Relaxed structures from a DFT study of the reaction O-H* + AlMe2Cl → O-AlMeCl* + CH4 (first ligand exchange) on amorphous Ta2O5 with 4.7 OH per nm²

They can include metastable forms and reference structures, such as a clean host or a free molecule. Learned potentials proposed many of the starting structures, and made any amorphous part.

A slab (AlCClH14O66Ta24), relaxed in r2SCAN+rVV10 with the first 49 atoms held:
107
Lattice="11.1278 0 0 -0.443 11.4116 0 0 0 27.5" pbc="T T F"
H 3.724 9.519 6
H 2.882 7.387 6.176
O 2.842 9.295 6.318
O 2.924 6.495 6.567
H 0.595 9.244 6.573
H 1.854 0.684 7.546
O 0.745 9.534 7.479
H 6.773 5.905 7.679
O 9.882 7.999 7.74
O 7.698 6.181 7.752
O 4.599 10.292 7.785
O 2.536 0.328 8.125
O 4.84 5.154 8.054
Ta 2.679 9.712 8.248
Ta 3.183 6.081 8.387
O 7.596 0.341 8.471
O 9.711 10.951 8.577
H 5.228 4.592 8.747
O 1.61 5.16 8.701
O 10.525 2.332 8.774
O 10.202 5.142 8.752
Ta 9.133 6.652 8.841
O 3.209 7.957 8.753
Ta 5.841 0.005 9.033
O 1.934 2.64 8.963
Ta 10.502 9.309 9.037
O 4.866 1.625 9.154
Ta 9.224 1.087 9.33
Ta 0.372 3.85 9.551
O 7.918 2.576 9.663
O 1.227 9.526 9.707
Ta 3.028 1.444 9.814
O 8.508 8.423 9.819
O 3.427 10.754 9.916
O -0.254 7.551 10.128
O 3.652 5.792 10.381
O 8.093 5.994 10.474
O 5.946 4.169 10.618
O 5.814 10.594 10.649
Ta 7.89 4.029 10.814
O 9.86 3.814 10.904
O 9.649 0.663 11.041
O 5.704 8.032 10.97
O 10.435 9.963 11.014
O 1.763 1.004 11.234
O 3.557 2.826 11.165
O 1.224 3.877 11.188
Ta 7.494 7.897 11.373
O 2.809 8.551 11.393
Ta 0.818 8.463 11.518
Ta 4.335 4.611 11.551
Ta 4.386 9.506 11.634
Ta 0.228 0.002 12.225
O 1.22 6.722 12.303
O 7.705 9.412 12.465
O 3.768 11.209 12.518
O -0.042 2.033 12.562
O 8.016 3.512 12.585
Ta 1.959 2.702 12.716
O 10.226 8.09 12.705
O 0.993 9.988 12.721
O 2.928 4.585 12.948
O 5.389 5.478 12.909
Ta 10.045 3.601 12.97
O 9.984 5.437 12.991
O 7.696 6.831 13.003
O 4.798 8.981 13.35
O 3.555 2.278 13.702
O 9.691 11.116 13.692
O 1.62 0.863 13.763
O 0.807 3.919 13.849
Ta 1.713 5.87 13.886
Ta 3.471 0.35 14.093
Ta 9.656 7.033 14.084
O 3.037 7.133 14.182
Ta 8.181 10.167 14.162
O 6.693 11.312 14.253
Ta 6.489 5.952 14.353
O 9.402 3.184 14.745
O 0.189 6.688 14.867
O 8.656 8.495 14.957
O 2.881 10.049 15.009
O 8.356 5.692 15.139
Ta 3.955 8.496 15.206
O 5.623 7.229 15.293
O 6.314 4.334 15.351
O 4.817 0.781 15.466
O 2.332 5.213 15.829
Ta 8.076 3.789 15.914
H 2.048 4.313 16.022
Ta 6.525 0.363 16.085
O 5.4 9.684 16.12
O 7.98 10.748 16.178
O 7.367 2.054 16.258
H 6.08 9.1 16.477
O 3.214 7.754 16.729
H 8.4 10.322 16.93
Al 2.59 6.217 17.357
O 8.74 4.267 17.59
H 9.474 4.839 17.857
O 6.321 0.152 17.964
H 4.805 5.161 18.055
Cl 0.566 6.393 18.154
C 3.83 5.296 18.535
H 5.487 10.855 18.478
H 3.473 4.303 18.823
H 3.999 5.848 19.464

A slab (AlCClH14O66Ta24), relaxed in r2SCAN+rVV10 with the first 49 atoms held:
107
Lattice="11.1278 0 0 -0.443 11.4116 0 0 0 27.5" pbc="T T F"
H 3.724 9.519 6
H 2.882 7.387 6.176
O 2.842 9.295 6.318
O 2.924 6.495 6.567
H 0.595 9.244 6.573
H 1.854 0.684 7.546
O 0.745 9.534 7.479
H 6.773 5.905 7.679
O 9.882 7.999 7.74
O 7.698 6.181 7.752
O 4.599 10.291 7.785
O 2.536 0.328 8.125
O 4.84 5.154 8.054
Ta 2.679 9.712 8.248
Ta 3.183 6.081 8.387
O 7.596 0.341 8.471
O 9.711 10.951 8.577
H 5.228 4.593 8.747
O 1.61 5.16 8.701
O 10.525 2.332 8.774
O 10.202 5.142 8.752
Ta 9.133 6.652 8.841
O 3.209 7.957 8.753
Ta 5.841 0.005 9.033
O 1.934 2.64 8.963
Ta 10.502 9.309 9.037
O 4.866 1.625 9.154
Ta 9.224 1.087 9.33
Ta 0.371 3.85 9.551
O 7.918 2.576 9.663
O 1.227 9.525 9.707
Ta 3.028 1.444 9.814
O 8.508 8.423 9.819
O 3.427 10.754 9.916
O -0.254 7.551 10.129
O 3.652 5.793 10.381
O 8.093 5.995 10.474
O 5.946 4.169 10.618
O 5.814 10.594 10.649
Ta 7.89 4.029 10.814
O 9.86 3.814 10.904
O 9.649 0.663 11.041
O 5.704 8.032 10.97
O 10.435 9.963 11.014
O 1.763 1.004 11.234
O 3.557 2.826 11.165
O 1.224 3.877 11.188
Ta 7.494 7.897 11.373
O 2.809 8.551 11.393
Ta 4.328 4.617 11.557
Ta 0.791 8.419 11.564
Ta 4.369 9.514 11.573
Ta -0.226 11.403 12.227
O -0.037 2.03 12.531
O 1.256 6.786 12.453
O 7.7 9.386 12.478
O 8.004 3.526 12.589
O 3.791 11.131 12.551
Ta 1.947 2.72 12.707
O 10.207 8.077 12.724
O 0.995 9.992 12.712
O 5.36 5.555 12.878
Ta 10.047 3.582 12.976
O 2.926 4.587 12.969
O 9.979 5.419 12.98
O 7.683 6.801 12.992
O 4.87 8.913 13.332
O 3.596 2.249 13.621
O 9.692 11.097 13.698
O 1.606 0.893 13.789
O 0.792 3.909 13.845
Ta 3.45 0.384 14.085
Ta 1.762 5.835 14.065
Ta 9.644 6.987 14.093
Ta 8.184 10.141 14.192
O 6.697 11.278 14.231
Ta 6.528 5.868 14.321
O 3.093 7.102 14.353
O 9.414 3.049 14.716
O 0.145 6.653 14.926
O 8.628 8.431 14.948
O 2.771 9.993 14.938
Ta 4.044 8.66 15.036
O 6.283 4.158 15.095
O 8.328 5.579 15.112
O 4.708 0.745 15.505
O 5.713 7.044 15.502
Ta 7.978 3.573 15.803
O 2.274 5.254 15.888
O 5.318 9.684 15.974
Ta 6.413 0.124 16.082
O 7.298 1.899 16.184
O 7.941 10.615 16.199
H 1.74 4.63 16.388
H 3.011 6.959 16.762
O 3.655 7.686 16.896
H 8.093 9.926 16.858
H 4.648 4.434 17.259
Al 5.264 6.923 17.291
O 8.524 4.093 17.529
O 6.33 0 17.971
C 5.074 5.127 17.987
H 8.396 3.596 18.341
H 6.019 4.715 18.349
Cl 6.564 8.181 18.459
H 5.922 10.592 18.481
H 4.399 5.147 18.85
